Relaxed structures: Fm-3m LiI(100) on Pm-3m RbGeI3(100)

4 cells of LiI(100) on 2 of RbGeI3(100), with [001] along [001]; the film is strained by −2.4% and −2.4% in the plane and +1.9% along its normal. The learned potential PET-MAD placed the film on the substrate, for up to three pairs of terminations. DFT then relaxed up to 6 Å on each side of the interface, with the rest of the substrate held and the rest of the film rigid, and the same atoms of each slab alone.

The interface (8 Ge, 52 I, 28 Li and 8 Rb atoms), relaxed in r2SCAN+rVV10:
96
Lattice="0 5.8259 0 -11.6519 0 0 0 0 57.6" pbc="T T F"
I -3.675 0.191 6.528
Ge -2.766 2.737 6.713
I -0.131 2.449 7.138
I -3.428 3.052 9.403
I -8.545 2.946 9.498
Rb -11.451 5.503 9.673
Rb -5.93 0.075 9.846
I -8.739 0 12.43
I -2.913 0 12.43
Ge -8.739 2.913 12.43
I -5.826 2.913 12.43
Ge -2.913 2.913 12.43
I 0 2.913 12.43
Rb -5.826 0 15.343
Rb 0 0 15.343
I -8.739 2.913 15.343
I -2.913 2.913 15.343
I -8.739 0 18.256
I -2.913 0 18.256
Ge -8.739 2.913 18.256
I -5.826 2.913 18.256
Ge -2.913 2.913 18.256
I 0 2.913 18.256
Rb -5.826 0 21.169
Rb 0 0 21.169
I -8.739 2.913 21.169
I -2.913 2.913 21.169
I -8.739 0 24.082
I -2.913 0 24.082
Ge -8.739 2.913 24.082
I -5.826 2.913 24.082
Ge -2.913 2.913 24.082
I 0 2.913 24.082
Rb -0.055 0 26.606
Rb -5.768 0.029 26.891
I -8.997 2.913 27.02
I -2.793 2.91 27.026
I -5.883 2.941 29.738
Ge -8.555 2.935 29.846
I -8.91 0.009 29.851
Li -8.777 0.02 32.835
Li -5.77 2.935 32.8
I -2.908 2.933 32.799
I -5.841 0.022 32.87
I -0.078 0.019 32.861
I -8.79 2.932 32.925
Li -2.969 0.016 33.145
Li -0.094 2.929 33.176
Li -5.876 0.022 35.773
Li -0.028 0.021 35.804
Li -2.968 2.935 35.8
I -8.781 0.022 35.919
I -5.853 2.935 35.918
I -2.943 0.022 35.975
I -0.029 2.934 35.98
Li -8.732 2.936 36.058
Li -8.771 0.021 38.983
I -5.858 0.021 38.983
Li -2.945 0.021 38.983
I -0.032 0.021 38.983
I -8.771 2.934 38.983
Li -5.858 2.934 38.983
I -2.945 2.934 38.983
Li -0.032 2.934 38.983
I -8.771 0.021 42.025
Li -5.858 0.021 42.025
I -2.945 0.021 42.025
Li -0.032 0.021 42.025
Li -8.771 2.934 42.025
I -5.858 2.934 42.025
Li -2.945 2.934 42.025
I -0.032 2.934 42.025
Li -8.771 0.021 45.066
I -5.858 0.021 45.066
Li -2.945 0.021 45.066
I -0.032 0.021 45.066
I -8.771 2.934 45.066
Li -5.858 2.934 45.066
I -2.945 2.934 45.066
Li -0.032 2.934 45.066
I -8.777 0.019 48.025
I -2.951 0.019 48.025
I -5.864 2.933 48.025
I -0.038 2.933 48.025
Li -5.861 0.024 48.201
Li -0.035 0.024 48.201
Li -8.774 2.937 48.201
Li -2.948 2.937 48.201
Li -8.764 0.025 50.843
Li -2.938 0.025 50.843
Li -5.851 2.938 50.843
Li -0.025 2.938 50.843
I -5.848 0.022 51.139
I -0.022 0.022 51.139
I -8.761 2.935 51.139
I -2.935 2.935 51.139

The strained slab of Fm-3m LiI(100) alone (28 I and 28 Li atoms), relaxed in r2SCAN+rVV10:
56
Lattice="0 5.8259 0 -11.6519 0 0 0 0 32" pbc="T T F"
I -5.855 0.024 6.886
I -0.03 0.024 6.886
I -8.768 2.937 6.886
I -2.942 2.937 6.886
Li -8.771 0.025 7.188
Li -2.945 0.025 7.188
Li -5.858 2.938 7.188
Li -0.032 2.938 7.188
Li -5.859 0.024 9.829
Li -0.033 0.024 9.829
Li -8.772 2.937 9.829
Li -2.946 2.937 9.829
I -8.771 0.021 10
I -2.946 0.021 10
I -5.859 2.934 10
I -0.033 2.934 10
Li -8.773 0.022 12.959
I -5.86 0.022 12.959
Li -2.947 0.022 12.959
I -0.034 0.022 12.959
I -8.773 2.935 12.959
Li -5.86 2.935 12.959
I -2.947 2.935 12.959
Li -0.034 2.935 12.959
I -8.773 0.022 16
Li -5.86 0.022 16
I -2.947 0.022 16
Li -0.034 0.022 16
Li -8.773 2.935 16
I -5.86 2.935 16
Li -2.947 2.935 16
I -0.034 2.935 16
Li -8.773 0.022 19.042
I -5.86 0.022 19.042
Li -2.947 0.022 19.042
I -0.034 0.022 19.042
I -8.773 2.935 19.042
Li -5.86 2.935 19.042
I -2.947 2.935 19.042
Li -0.034 2.935 19.042
I -8.779 0.021 22
I -2.953 0.021 22
I -5.866 2.934 22
I -0.04 2.934 22
Li -5.863 0.025 22.177
Li -0.037 0.025 22.177
Li -8.776 2.938 22.177
Li -2.95 2.938 22.177
Li -8.766 0.026 24.818
Li -2.94 0.026 24.818
Li -5.853 2.939 24.818
Li -0.027 2.939 24.818
I -5.85 0.023 25.114
I -0.024 0.023 25.114
I -8.763 2.936 25.114
I -2.937 2.936 25.114
